Relaxed point defects in K2Te3 (Cmc21)

Each is one defect in a periodic cell, named by the atoms that it adds and removes. Nearby atoms may have rearranged, and its site needn't be the most stable one. Unless it was free, the lattice is the bulk crystal's, which may come from another functional.

One Te vacancy (K20Te29, charge +2), loosely relaxed in r2SCAN+rVV10:
49
Lattice="0 -10.9224 0 -8.4082 0 8.0426 -12.6123 -5.4612 -8.0426" pbc="T T T"
K -12.522 -15.417 -7.98
Te -12.626 -8.455 -6.914
K -12.589 -11.92 -6.409
Te -14.729 -14.741 -5.215
Te -14.756 -9.219 -5.225
Te -10.468 -9.215 -5.178
Te -10.443 -14.643 -5.055
K -8.251 -11.845 -4.095
K -12.567 -6.417 -3.976
K -16.77 -11.871 -3.946
Te -13.027 -13.54 -3.301
Te -8.437 -8.017 -2.888
Te -16.844 -7.867 -2.936
K -12.71 -9.86 -2.385
K -4.135 -9.884 -2.336
K -16.823 -15.359 -2.222
K -8.286 -4.496 -2.241
Te -18.881 -12.612 -1.156
Te -6.356 -12.58 -1.198
Te -14.712 -7.194 -1.202
Te -10.5 -7.186 -1.157
Te -6.237 -7.224 -1.153
Te -18.935 -7.132 -1.172
Te -2.109 -7.118 -1.157
Te -2.101 -1.668 -1.15
Te -14.569 -12.642 -1.133
K -16.839 -9.948 -0.006
K -12.736 -4.608 -0.012
K -4.19 -4.498 0.023
K -8.304 -9.972 0.125
Te -16.828 -13.959 1.129
Te -12.597 -8.536 1.071
Te -4.35 -8.329 1.052
Te -8.324 -2.995 1.168
K -16.803 -6.526 1.722
K -4.29 -1.039 1.697
K -8.413 -6.484 1.758
K -12.671 -11.947 1.867
Te -10.588 -3.728 2.69
Te -14.712 -9.237 2.811
Te -10.468 -9.22 2.818
Te -14.67 -3.793 2.836
Te -6.304 -9.196 2.893
Te -6.28 -3.784 2.885
K -12.542 -6.43 4.022
K -8.433 -11.843 4.092
Te -12.614 -2.444 5.148
Te -8.41 -7.877 5.161
K -8.457 -4.377 5.739

One Te vacancy (K20Te29, charge -2), loosely relaxed in r2SCAN+rVV10:
49
Lattice="0 -10.9224 0 -8.4082 0 8.0426 -12.6123 -5.4612 -8.0426" pbc="T T T"
K -12.557 -15.445 -7.999
Te -12.579 -8.555 -6.97
K -12.523 -12.066 -6.272
Te -14.694 -9.343 -5.256
Te -10.549 -14.778 -5.179
Te -14.658 -14.68 -5.242
Te -10.474 -9.271 -5.197
K -12.594 -6.464 -4.05
K -8.526 -11.978 -3.964
K -16.748 -11.937 -3.966
Te -16.854 -8.035 -2.962
Te -8.443 -7.838 -2.92
K -16.72 -15.345 -2.303
K -4.188 -9.87 -2.304
K -8.488 -4.355 -2.303
K -12.658 -10.024 -2.2
Te -18.881 -12.621 -1.215
Te -6.293 -12.539 -1.221
Te -18.888 -7.157 -1.19
Te -14.657 -7.119 -1.17
Te -10.563 -7.103 -1.183
Te -6.315 -7.119 -1.195
Te -2.133 -7.106 -1.157
Te -2.065 -1.712 -1.17
Te -14.77 -12.633 -1.071
Te -10.461 -12.653 -0.989
K -12.663 -4.352 -0.094
K -16.738 -10 0.033
K -8.459 -9.954 0.018
K -4.274 -4.479 0.036
Te -16.746 -13.788 1.024
Te -8.531 -2.764 0.989
Te -4.198 -8.579 1.117
Te -12.678 -8.427 1.107
K -12.646 -11.955 1.704
K -16.833 -6.442 1.709
K -8.377 -6.43 1.732
K -4.197 -1.112 1.753
Te -6.337 -9.301 2.826
Te -10.499 -3.761 2.826
Te -14.75 -9.22 2.878
Te -10.5 -9.193 2.851
Te -6.224 -3.823 2.947
Te -14.7 -3.734 2.853
K -8.384 -11.91 4.043
K -12.618 -6.378 4.029
Te -8.452 -7.899 5.148
Te -12.592 -2.464 5.073
K -8.365 -4.421 5.732

One Te vacancy (K20Te29, charge -1, atomic moments summing to 0.6 μB), loosely relaxed in r2SCAN+rVV10:
49
Lattice="0 -10.9224 0 -8.4082 0 8.0426 -12.6123 -5.4612 -8.0426" pbc="T T T"
K -12.586 -15.432 -8.024
Te -12.598 -8.539 -6.958
K -12.554 -12.036 -6.293
Te -14.638 -14.67 -5.199
Te -10.516 -14.679 -5.23
Te -14.702 -9.312 -5.237
Te -10.473 -9.228 -5.195
K -16.746 -11.91 -3.998
K -8.519 -11.943 -3.969
K -12.596 -6.452 -4.036
Te -16.887 -7.991 -2.984
Te -8.425 -7.857 -2.898
K -16.741 -15.392 -2.337
K -12.597 -9.993 -2.254
K -4.178 -9.861 -2.284
K -8.468 -4.374 -2.318
Te -18.824 -12.646 -1.207
Te -6.353 -12.552 -1.216
Te -18.914 -7.156 -1.19
Te -14.685 -7.197 -1.193
Te -10.55 -7.119 -1.171
Te -6.282 -7.138 -1.183
Te -2.085 -7.108 -1.17
Te -2.091 -1.719 -1.173
Te -14.648 -12.668 -1.053
Te -10.591 -12.696 -1.005
K -16.75 -9.986 0.037
K -8.483 -9.967 0.025
K -12.648 -4.493 0.022
K -4.251 -4.481 0.028
Te -16.737 -13.894 1.024
Te -8.586 -2.831 0.98
Te -4.172 -8.541 1.129
Te -12.668 -8.437 1.109
K -16.811 -6.468 1.713
K -8.382 -6.426 1.714
K -4.196 -1.087 1.72
K -12.63 -11.912 1.792
Te -6.321 -9.283 2.819
Te -10.536 -3.76 2.838
Te -14.74 -9.224 2.881
Te -10.485 -9.155 2.859
Te -6.278 -3.75 2.876
Te -14.687 -3.733 2.87
K -8.405 -11.906 4.045
K -12.616 -6.382 4.048
Te -8.41 -7.886 5.114
Te -12.626 -2.436 5.097
K -8.373 -4.421 5.719

One interstitial K atom (K21Te30, charge +1), loosely relaxed in r2SCAN+rVV10:
51
Lattice="0 -10.9224 0 -8.4082 0 8.0426 -12.6123 -5.4612 -8.0426" pbc="T T T"
Te -12.703 -8.478 -6.915
K -12.663 -11.97 -6.319
Te -14.7 -14.737 -5.28
Te -10.589 -14.728 -5.167
Te -14.813 -9.264 -5.222
Te -10.575 -9.187 -5.177
K -12.688 -6.436 -3.957
K -8.65 -11.879 -3.917
Te -12.758 -13.358 -2.998
Te -16.813 -7.86 -2.892
Te -8.528 -7.819 -2.87
K -16.91 -15.372 -2.395
K -12.703 -9.888 -2.348
K -4.214 -9.848 -2.285
K -8.487 -4.374 -2.246
Te -15.096 -12.599 -1.639
Te -2.109 -1.68 -1.314
Te -6.385 -12.548 -1.245
Te -6.336 -7.133 -1.195
Te -2.13 -7.058 -1.161
Te -18.903 -12.6 -1.102
Te -10.756 -12.619 -1.075
Te -14.718 -7.233 -1.105
Te -18.904 -7.11 -1.102
Te -10.605 -7.146 -1.111
K -0.03 -9.973 0.013
K -17.012 -9.872 0.013
K -8.427 -9.925 -0.03
K -12.679 -4.522 0.019
K -4.267 -4.464 -0.027
Te -4.195 -8.513 1.039
Te -16.947 -13.99 1.1
Te -12.646 -8.587 1.164
Te -8.492 -3.096 1.174
K -14.052 -11.861 1.299
K -4.184 -1.047 1.646
K -8.283 -6.529 1.668
K -16.865 -6.509 1.767
K -11.166 -11.985 2.278
Te -6.331 -9.258 2.745
Te -14.766 -3.832 2.821
Te -6.291 -3.651 2.82
Te -10.431 -8.928 2.942
Te -10.454 -4.16 2.911
Te -14.784 -9.146 2.963
K -4.474 -6.398 3.814
K -12.739 -6.435 4.083
K -8.125 -11.8 4.158
Te -12.711 -2.479 5.095
Te -8.415 -7.799 5.193
K -8.364 -4.357 5.798

One interstitial Te atom (K20Te31, charge +2), relaxed in r2SCAN+rVV10:
51
Lattice="0 -10.9224 0 -8.4082 0 8.0426 -12.6123 -5.4612 -8.0426" pbc="T T T"
Te -12.694 -8.541 -6.895
K -12.713 -11.988 -6.283
Te -14.789 -9.312 -5.158
Te -10.633 -15.037 -5.11
Te -14.775 -14.679 -5.105
Te -10.556 -9.2 -5.142
K -8.526 -11.836 -4.055
K -12.844 -6.54 -3.936
Te -12.404 -13.494 -3.095
Te -8.445 -7.864 -2.91
Te -16.839 -7.913 -2.835
K -16.982 -15.447 -2.348
K -12.602 -9.937 -2.274
K -4.124 -9.903 -2.285
K -8.343 -4.418 -2.247
Te -14.809 -12.782 -1.57
Te -6.326 -12.58 -1.289
Te -10.468 -12.688 -1.216
Te -6.251 -7.185 -1.225
Te -10.534 -7.102 -1.196
Te -2.074 -1.754 -1.212
Te -14.714 -7.233 -1.056
Te -18.962 -7.149 -1.096
Te -2.134 -7.134 -1.148
Te -18.988 -12.662 -1.046
K -17.063 -9.927 0.045
K -8.34 -9.943 -0.037
K -12.545 -4.499 -0.012
K -4.231 -4.508 0.041
K -0.176 -10.04 0.102
Te -17.374 -14.046 0.972
Te -14.456 -11.969 1.097
Te -12.544 -8.456 1.1
Te -4.219 -8.501 1.098
Te -8.398 -3.066 1.144
K -8.236 -6.509 1.629
K -16.799 -6.585 1.725
K -4.185 -1.059 1.704
K -11.359 -11.934 2.055
Te -14.759 -3.429 2.568
Te -6.348 -9.266 2.789
Te -14.602 -9.2 2.915
Te -10.344 -8.935 2.888
Te -10.415 -4.07 2.861
Te -6.26 -3.674 2.872
K -4.46 -6.413 3.973
K -8.265 -11.851 4.133
K -12.624 -6.35 4.093
Te -12.592 -2.516 5.13
Te -8.476 -7.927 5.154
K -8.407 -4.43 5.782

One interstitial Te atom (K20Te31, charge +4), relaxed in r2SCAN+rVV10:
51
Lattice="0 -10.9224 0 -8.4082 0 8.0426 -12.6123 -5.4612 -8.0426" pbc="T T T"
K -12.673 -15.51 -7.93
Te -12.622 -8.487 -6.934
K -12.652 -11.947 -6.4
Te -10.488 -9.262 -5.256
Te -14.738 -9.253 -5.217
Te -10.526 -14.778 -5.122
Te -14.757 -14.738 -5.125
K -8.394 -11.851 -4.071
K -12.68 -6.526 -4.025
Te -12.716 -13.461 -3.261
Te -8.29 -8.037 -3.05
Te -16.946 -8.02 -2.935
Te -4.404 -2.738 -2.622
K -12.631 -9.97 -2.385
K -16.943 -15.454 -2.32
K -8.406 -4.497 -2.286
K -4.303 -9.856 -1.989
Te -10.407 -7.344 -1.376
Te -14.784 -12.738 -1.319
Te -6.255 -7.171 -1.26
Te -10.693 -12.735 -1.243
Te -14.814 -7.425 -1.207
Te -18.989 -7.225 -1.153
Te -2.096 -7.184 -1.172
Te -2.179 -1.741 -1.233
Te -18.895 -12.566 -1.112
Te -6.493 -12.571 -1.124
K -12.563 -5.159 -0.366
K -8.476 -9.951 0.029
K -16.756 -10.039 0.101
K -4.238 -4.663 0.223
Te -12.837 -13.182 0.81
Te -17.053 -13.888 0.984
Te -8.472 -2.845 1
Te -12.533 -8.529 1.068
Te -4.229 -8.36 1.159
K -8.276 -6.307 1.479
K -16.799 -6.546 1.649
K -4.255 -1.053 1.731
Te -14.737 -3.661 2.63
Te -10.752 -3.651 2.627
Te -10.248 -8.667 2.731
Te -6.348 -9.143 2.811
Te -14.564 -9.249 2.852
Te -6.495 -3.639 2.857
K -11.88 -11.359 3.25
K -4.366 -6.304 4.036
K -8.28 -11.744 4.1
K -12.601 -6.36 4.056
Te -8.366 -7.903 5.208
K -8.532 -4.403 5.727

One interstitial Te atom (K20Te31, charge -2), loosely relaxed in r2SCAN+rVV10:
51
Lattice="0 -10.9224 0 -8.4082 0 8.0426 -12.6123 -5.4612 -8.0426" pbc="T T T"
Te -12.71 -8.286 -6.994
K -12.504 -11.951 -6.275
Te -14.728 -14.684 -5.171
Te -10.523 -14.692 -5.225
Te -14.71 -9.283 -5.238
Te -10.397 -9.188 -5.172
K -16.834 -11.977 -3.917
K -8.564 -12.031 -3.924
K -12.604 -6.412 -3.923
Te -8.386 -8.054 -3.061
Te -16.86 -7.873 -3.072
Te -12.692 -13.508 -2.911
K -12.548 -10.005 -2.499
K -4.392 -9.93 -2.485
K -16.736 -15.362 -2.285
K -8.4 -4.581 -2.338
Te -19.089 -7.096 -1.489
Te -10.472 -12.805 -1.197
Te -6.305 -12.659 -1.187
Te -14.832 -7.29 -1.207
Te -18.851 -12.949 -1.045
Te -14.629 -12.525 -1.039
Te -6.328 -7.212 -1.045
Te -2.021 -7.192 -0.985
Te -1.982 -1.709 -1.034
Te -10.665 -7.248 -0.949
K -17.221 -9.962 -0.2
K -8.486 -9.99 0.036
K -0.046 -9.964 0.04
K -4.162 -4.584 0.032
K -12.751 -4.652 0.153
Te -12.474 -8.778 0.656
Te -16.879 -13.705 0.996
Te -8.322 -3.118 1.009
Te -4.311 -8.477 1.056
K -17.232 -6.32 1.362
K -12.129 -12.208 1.749
K -4.183 -1.044 1.672
K -8.383 -6.596 1.759
Te -14.83 -10.463 2.117
Te -10.621 -9.091 2.832
Te -10.373 -3.925 2.803
Te -6.217 -3.831 2.771
Te -6.35 -9.336 2.863
Te -14.756 -7.85 2.998
Te -14.501 -3.824 3.108
K -8.601 -11.86 3.959
K -12.192 -6.258 4.348
Te -8.593 -8.025 5.036
Te -12.713 -2.735 5.098
K -8.377 -4.538 5.752

One interstitial Te atom (K20Te31, charge +1, atomic moments summing to 0.6 μB), relaxed in r2SCAN+rVV10:
51
Lattice="0 -10.9224 0 -8.4082 0 8.0426 -12.6123 -5.4612 -8.0426" pbc="T T T"
Te -12.702 -8.527 -6.898
K -12.666 -11.987 -6.293
Te -14.802 -9.322 -5.171
Te -14.776 -14.687 -5.111
Te -10.541 -9.186 -5.148
Te -10.673 -4.167 -5.13
K -8.495 -11.817 -4.036
K -12.864 -6.552 -3.931
Te -12.409 -13.549 -3.109
Te -16.883 -7.878 -2.876
Te -8.457 -7.864 -2.922
K -16.994 -15.414 -2.289
K -12.61 -9.975 -2.289
K -4.115 -9.896 -2.288
K -8.341 -4.414 -2.285
Te -14.799 -12.79 -1.566
Te -6.316 -12.574 -1.277
Te -10.475 -12.715 -1.224
Te -6.265 -7.168 -1.233
Te -10.549 -7.119 -1.191
Te -2.127 -7.122 -1.176
Te -2.059 -1.733 -1.168
Te -14.736 -7.272 -1.09
Te -18.963 -7.133 -1.091
Te -18.924 -12.711 -0.987
K -17.021 -9.918 0.044
K -8.379 -9.936 -0.023
K -12.581 -4.517 0.007
K -4.225 -4.508 0.02
K -0.151 -9.992 0.054
Te -12.595 -8.489 1.027
Te -17.382 -13.887 1.098
Te -14.441 -12.042 1.118
Te -4.21 -8.481 1.088
Te -8.413 -3.074 1.116
K -16.752 -6.513 1.721
K -8.248 -6.508 1.653
K -4.189 -1.051 1.7
K -11.35 -11.896 2.055
Te -14.633 -3.469 2.71
Te -6.342 -9.279 2.769
Te -6.27 -3.675 2.841
Te -14.608 -9.22 2.897
Te -10.362 -8.867 2.931
Te -10.413 -4.043 2.869
K -12.639 -6.377 4.033
K -4.484 -6.428 3.994
K -8.293 -11.844 4.139
Te -8.515 -7.995 5.094
Te -12.581 -2.511 5.12
K -8.392 -4.462 5.79

One interstitial Te atom (K20Te31, charge +3, atomic moments summing to 0.6 μB), relaxed in r2SCAN+rVV10:
51
Lattice="0 -10.9224 0 -8.4082 0 8.0426 -12.6123 -5.4612 -8.0426" pbc="T T T"
Te -12.616 -8.459 -6.912
K -12.577 -11.927 -6.421
Te -10.442 -14.765 -5.209
Te -14.688 -14.745 -5.228
Te -14.708 -9.278 -5.191
Te -10.46 -9.177 -5.217
K -8.385 -11.818 -4.145
K -12.643 -6.491 -3.967
Te -12.647 -13.516 -3.325
Te -16.967 -8 -2.975
Te -8.399 -7.951 -2.941
Te -4.229 -2.815 -2.496
K -16.855 -15.45 -2.369
K -12.601 -9.963 -2.376
K -8.38 -4.503 -2.324
K -4.121 -9.766 -1.958
Te -14.714 -12.702 -1.431
Te -10.526 -12.686 -1.399
Te -18.862 -12.602 -1.187
Te -6.4 -12.571 -1.179
Te -14.838 -7.471 -1.246
Te -10.487 -7.344 -1.198
Te -19.004 -7.151 -1.208
Te -6.304 -7.19 -1.159
Te -2.062 -7.067 -1.166
Te -2.085 -1.703 -1.118
K -12.749 -5.281 -0.079
K -20.983 -15.388 0
K -16.815 -10.04 0.054
K -8.511 -9.992 0.104
K -4.246 -4.731 0.295
Te -12.615 -13.14 0.582
Te -16.926 -13.883 0.943
Te -8.394 -2.902 0.944
Te -12.603 -8.635 1.121
Te -4.275 -8.399 1.181
K -16.833 -6.491 1.594
K -8.429 -6.422 1.64
K -4.259 -1.081 1.745
Te -14.6 -3.553 2.579
Te -10.701 -3.542 2.6
Te -14.785 -9.054 2.845
Te -6.486 -3.708 2.842
Te -6.354 -9.215 2.858
Te -10.446 -8.986 2.931
K -12.598 -11.46 3.245
K -8.42 -11.829 4.02
K -4.341 -6.32 4
K -12.622 -6.36 4.083
Te -8.403 -7.806 5.116
K -8.444 -4.364 5.771

One interstitial Te atom (K20Te31, charge -1, atomic moments summing to 0.6 μB), loosely relaxed in r2SCAN+rVV10:
51
Lattice="0 -10.9224 0 -8.4082 0 8.0426 -12.6123 -5.4612 -8.0426" pbc="T T T"
Te -12.706 -8.325 -6.992
K -12.554 -11.956 -6.274
Te -14.722 -14.701 -5.19
Te -10.569 -14.733 -5.241
Te -14.716 -9.277 -5.231
Te -10.441 -9.184 -5.14
K -16.798 -11.954 -3.971
K -8.65 -12.034 -3.946
K -12.63 -6.428 -3.913
Te -8.396 -8.043 -3.035
Te -16.819 -7.901 -3.036
Te -12.712 -13.478 -2.908
K -4.423 -9.938 -2.499
K -12.586 -9.99 -2.413
K -8.385 -4.556 -2.357
K -16.745 -15.364 -2.304
Te -19.059 -7.114 -1.458
Te -10.476 -12.806 -1.208
Te -6.332 -12.67 -1.23
Te -14.791 -7.269 -1.158
Te -18.887 -12.83 -1.124
Te -14.679 -12.579 -1.087
Te -2.021 -1.764 -1.089
Te -6.325 -7.211 -1.048
Te -2.043 -7.21 -1.041
Te -10.628 -7.214 -0.935
K -17.14 -9.955 -0.127
K -8.437 -10.026 0.014
K -0.067 -10.005 0.039
K -4.182 -4.566 0.011
K -12.734 -4.605 0.117
Te -12.384 -8.607 0.767
Te -16.881 -13.895 1.046
Te -8.325 -3.121 1.003
Te -4.3 -8.509 1.057
K -17.274 -6.391 1.387
K -12.131 -12.194 1.695
K -4.179 -1.058 1.658
K -8.342 -6.591 1.772
Te -14.791 -10.48 2.273
Te -10.376 -3.918 2.798
Te -6.218 -3.809 2.785
Te -6.334 -9.348 2.851
Te -10.553 -9.2 2.853
Te -14.792 -7.845 3.022
Te -14.604 -3.715 2.981
K -8.538 -11.931 3.951
K -12.224 -6.237 4.297
Te -8.479 -7.969 5.1
Te -12.704 -2.644 5.065
K -8.377 -4.49 5.752

K in place of one Te atom (K21Te29, charge +1), relaxed in r2SCAN+rVV10:
50
Lattice="0 -10.9224 0 -8.4082 0 8.0426 -12.6123 -5.4612 -8.0426" pbc="T T T"
Te -12.655 -8.497 -7.009
K -12.59 -11.965 -6.299
Te -10.488 -14.682 -5.334
Te -14.807 -9.216 -5.331
Te -10.522 -9.218 -5.302
Te -14.616 -14.54 -5.186
K -8.581 -11.885 -4.087
K -16.643 -11.926 -3.959
K -12.601 -6.348 -4.047
Te -8.449 -7.853 -2.968
Te -16.891 -7.834 -2.966
Te -12.003 -13.389 -2.78
K -12.786 -9.843 -2.624
K -16.656 -15.28 -2.272
K -4.174 -9.883 -2.32
K -8.627 -4.45 -2.274
Te -6.295 -7.072 -1.318
Te -18.842 -12.582 -1.186
Te -6.443 -12.63 -1.21
Te -10.553 -7.374 -1.161
Te -14.737 -7.255 -1.23
Te -2.081 -7.162 -1.248
Te -18.961 -7.086 -1.209
Te -2.126 -1.696 -1.245
Te -14.253 -12.615 -1.123
K -16.771 -9.998 -0.058
K -10.801 -11.79 0.005
K -0.059 -9.951 0.002
K -7.887 -9.745 0.032
K -12.786 -4.696 -0.031
K -4.239 -4.6 0.014
Te -12.69 -8.71 1.025
Te -16.67 -14.022 1.102
Te -4.125 -8.542 1.106
Te -8.315 -3.072 1.1
K -16.888 -6.558 1.649
K -8.427 -6.542 1.738
K -4.163 -1.03 1.682
K -13.259 -12.048 2.189
Te -10.691 -3.649 2.554
Te -10.5 -9.418 2.688
Te -14.799 -9.174 2.852
Te -6.194 -9.25 2.922
Te -6.311 -3.786 2.906
Te -14.773 -4.044 2.984
K -12.469 -6.524 3.916
K -8.382 -11.864 4.024
Te -8.313 -7.878 5.13
Te -12.688 -2.547 5.194
K -8.451 -4.401 5.725

K in place of one Te atom (K21Te29, charge +3), loosely relaxed in r2SCAN+rVV10:
50
Lattice="0 -10.9224 0 -8.4082 0 8.0426 -12.6123 -5.4612 -8.0426" pbc="T T T"
K -12.504 -15.395 -7.959
Te -12.676 -8.376 -6.925
K -12.544 -11.825 -6.474
Te -14.795 -14.834 -5.266
Te -14.778 -9.192 -5.219
Te -10.496 -9.138 -5.139
Te -10.391 -14.502 -4.953
K -8.172 -11.699 -4.146
K -12.617 -6.371 -3.976
K -16.688 -11.897 -3.915
Te -13.093 -13.494 -3.498
Te -16.925 -7.911 -2.972
Te -8.535 -7.968 -2.909
K -12.719 -9.793 -2.382
K -7.806 -4.617 -2.396
K -4.113 -9.869 -2.344
K -16.841 -15.393 -2.22
K -10.618 -13.946 -1.183
Te -6.403 -12.553 -1.205
Te -14.793 -7.274 -1.249
Te -18.98 -7.138 -1.176
Te -10.487 -6.905 -1.174
Te -14.348 -12.715 -1.102
Te -18.838 -12.605 -1.15
Te -6.221 -7.291 -1.136
Te -2.068 -7.143 -1.131
Te -2.112 -1.67 -1.123
K -16.81 -9.964 0.009
K -4.174 -4.55 0.049
K -8.275 -9.885 0.123
K -13.101 -4.899 0.199
Te -4.361 -8.353 1.037
Te -16.846 -13.868 1.125
Te -12.572 -8.42 1.086
Te -8.224 -2.948 1.239
K -16.861 -6.466 1.702
K -8.387 -6.449 1.735
K -4.356 -1.065 1.681
K -12.693 -11.797 1.951
Te -10.67 -3.648 2.505
Te -14.691 -9.103 2.812
Te -10.436 -9.141 2.806
Te -14.633 -3.643 2.845
Te -6.306 -9.18 2.906
Te -6.259 -3.849 2.965
K -8.458 -11.789 4.119
K -12.478 -6.361 4.077
Te -8.379 -7.87 5.151
Te -12.636 -2.444 5.171
K -8.478 -4.375 5.749

K in place of one Te atom (K21Te29, charge -1), loosely relaxed in r2SCAN+rVV10:
50
Lattice="0 -10.9224 0 -8.4082 0 8.0426 -12.6123 -5.4612 -8.0426" pbc="T T T"
Te -12.584 -8.636 -6.989
K -12.53 -12.111 -6.515
Te -14.727 -14.809 -5.405
Te -10.533 -14.905 -5.302
Te -14.662 -9.426 -5.239
Te -10.498 -9.343 -5.174
K -12.599 -6.604 -4.159
K -16.779 -11.971 -4.013
K -8.469 -11.963 -3.968
K -12.602 -13.664 -3.075
Te -16.823 -7.965 -2.965
Te -8.45 -7.83 -2.929
K -16.761 -15.315 -2.32
K -4.211 -9.863 -2.326
K -8.465 -4.332 -2.273
K -12.631 -9.857 -2.105
Te -18.872 -12.629 -1.265
Te -6.301 -12.538 -1.209
Te -18.872 -7.158 -1.195
Te -6.322 -7.094 -1.199
Te -2.146 -7.118 -1.207
Te -14.635 -7.027 -1.244
Te -10.585 -7.029 -1.233
Te -2.061 -1.733 -1.132
Te -14.832 -12.537 -0.994
Te -10.397 -12.562 -0.917
K -16.817 -9.952 0.03
K -8.428 -9.91 0.013
K -4.238 -4.495 0.032
K -12.63 -4.424 0.216
Te -16.753 -13.808 1.027
Te -4.295 -8.556 1.023
Te -12.665 -8.382 1.143
Te -8.426 -2.831 1.083
K -12.623 -11.922 1.746
K -16.78 -6.476 1.679
K -8.404 -6.436 1.714
K -4.229 -1.124 1.73
Te -6.355 -9.29 2.812
Te -10.497 -9.166 2.834
Te -14.763 -9.207 2.86
Te -6.214 -3.863 2.914
Te -14.733 -3.705 2.899
Te -10.448 -3.749 2.895
K -8.394 -11.895 4.066
K -12.623 -6.348 4.058
Te -8.453 -7.89 5.106
Te -12.587 -2.448 5.128
K -8.345 -4.429 5.711
K -8.366 -10.019 7.985

Te in place of one K atom (K19Te31, charge +1), loosely relaxed in r2SCAN+rVV10:
50
Lattice="0 -10.9224 0 -8.4082 0 8.0426 -12.6123 -5.4612 -8.0426" pbc="T T T"
Te -12.652 -12.899 -6.948
Te -12.583 -8.556 -6.847
Te -14.622 -14.472 -5.327
Te -10.656 -14.477 -5.304
Te -14.704 -9.24 -5.176
Te -10.427 -9.164 -5.139
K -16.763 -11.807 -4.022
K -8.447 -11.832 -3.977
K -12.584 -6.34 -3.97
Te -16.712 -7.873 -2.988
Te -8.468 -7.857 -2.952
Te -12.629 -13.354 -2.758
K -12.562 -9.852 -2.346
K -4.228 -9.896 -2.3
K -16.794 -15.354 -2.232
K -8.418 -4.368 -2.203
Te -6.357 -12.553 -1.155
Te -18.831 -7.236 -1.214
Te -14.63 -7.154 -1.166
Te -2.149 -1.83 -1.18
Te -18.966 -12.568 -1.129
Te -10.507 -12.597 -1.081
Te -14.785 -12.545 -1.111
Te -10.501 -7.096 -1.145
Te -6.274 -7.124 -1.147
Te -2.083 -7.077 -1.127
K -16.841 -9.912 0.045
K -8.403 -9.907 0.06
K -12.629 -4.522 0.13
K -4.227 -4.478 0.069
Te -16.769 -13.841 1.013
Te -4.318 -8.359 0.99
Te -12.63 -8.468 1.109
Te -8.408 -3.016 1.153
K -16.812 -6.446 1.673
K -4.15 -1.002 1.677
K -12.634 -11.974 1.783
K -8.377 -6.495 1.752
Te -14.735 -9.219 2.836
Te -10.477 -9.199 2.901
Te -6.243 -9.233 2.946
Te -10.512 -3.808 2.883
Te -14.814 -3.732 2.894
Te -6.25 -3.711 2.872
K -12.678 -6.375 4.035
K -8.411 -11.906 4.077
Te -8.421 -7.976 5.021
Te -12.692 -2.445 5.129
K -8.372 -4.405 5.771
K -8.392 -10.411 7.896

Te in place of one K atom (K19Te31, charge +3), loosely relaxed in r2SCAN+rVV10:
50
Lattice="0 -10.9224 0 -8.4082 0 8.0426 -12.6123 -5.4612 -8.0426" pbc="T T T"
Te -12.599 -14.7 -7.651
Te -12.693 -8.344 -6.932
K -12.635 -11.697 -6.05
Te -14.582 -14.75 -5.552
Te -10.576 -14.68 -5.505
Te -10.456 -9.156 -5.15
Te -14.762 -9.136 -5.164
K -8.322 -11.865 -4.02
K -12.597 -6.421 -3.951
Te -8.529 -8.027 -3.021
Te -12.598 -13.553 -2.869
Te -16.967 -7.839 -2.765
K -4.317 -9.939 -2.374
K -16.792 -15.363 -2.307
K -12.566 -9.903 -2.276
K -8.381 -4.464 -2.223
Te -10.484 -12.69 -1.256
Te -14.753 -12.615 -1.283
Te -14.7 -7.226 -1.153
Te -10.494 -7.168 -1.168
Te -6.276 -7.112 -1.165
Te -19.041 -12.837 -1.12
Te -6.319 -12.656 -1.132
Te -1.945 -7.502 -1.118
Te -2.006 -1.57 -1.055
Te -18.998 -6.944 -1.049
K -8.405 -9.988 0.03
K -16.871 -10.024 0.076
K -12.615 -4.601 0.11
K -4.227 -4.545 0.139
Te -4.47 -8.366 0.807
Te -16.606 -13.948 0.909
Te -12.643 -8.445 1.084
Te -8.415 -3.022 1.164
K -12.603 -12.001 1.738
K -16.736 -6.513 1.696
K -8.421 -6.462 1.667
K -4.243 -1.043 1.711
Te -14.723 -9.27 2.807
Te -10.482 -9.228 2.845
Te -6.236 -9.213 2.868
Te -10.545 -3.773 2.885
Te -14.746 -3.722 2.881
Te -6.326 -3.692 2.948
K -4.205 -6.386 3.915
K -12.636 -6.431 4.031
K -8.431 -11.836 4.122
Te -8.4 -8.031 4.818
Te -12.494 -2.461 5.313
K -8.412 -4.433 5.798

Te in place of one K atom (K19Te31, charge -1), relaxed in r2SCAN+rVV10:
50
Lattice="0 -10.9224 0 -8.4082 0 8.0426 -12.6123 -5.4612 -8.0426" pbc="T T T"
Te -12.917 -15.708 -7.385
Te -12.647 -8.629 -6.866
K -12.587 -12.142 -6.464
Te -14.714 -14.803 -5.466
Te -14.76 -9.384 -5.179
Te -10.465 -9.401 -5.155
Te -10.372 -14.635 -5.137
K -12.525 -6.453 -4.117
K -8.308 -11.889 -3.973
Te -12.451 -13.341 -2.943
Te -8.482 -7.939 -2.929
Te -16.88 -7.861 -2.847
K -4.186 -9.954 -2.429
K -12.644 -9.883 -2.328
K -8.369 -4.365 -2.282
K -16.946 -15.331 -2.187
Te -14.727 -12.675 -1.358
Te -2.235 -7.024 -1.258
Te -18.935 -12.566 -1.234
Te -6.209 -12.647 -1.185
Te -14.679 -7.116 -1.216
Te -10.55 -7.102 -1.195
Te -6.313 -7.1 -1.208
Te -10.469 -12.554 -1.127
Te -18.956 -7.104 -1.094
Te -1.939 -1.222 -0.851
K -16.835 -10.03 0.016
K -8.303 -9.972 0.024
K -12.691 -4.448 0.033
K -4.244 -4.463 0.071
Te -4.316 -8.433 0.812
Te -12.628 -8.504 1.028
Te -16.776 -13.939 1.087
Te -8.365 -2.983 1.117
K -16.798 -6.485 1.742
K -12.587 -11.965 1.775
K -8.408 -6.479 1.755
K -4.271 -1.091 1.771
Te -14.738 -9.24 2.773
Te -10.491 -9.19 2.755
Te -6.209 -9.22 2.826
Te -10.525 -3.773 2.785
Te -6.321 -3.737 2.921
Te -14.613 -3.569 2.938
K -12.664 -6.371 3.962
K -4.307 -6.433 3.97
K -8.445 -11.741 4.159
Te -8.489 -7.803 5.172
Te -12.469 -2.603 5.174
K -8.524 -4.296 5.798
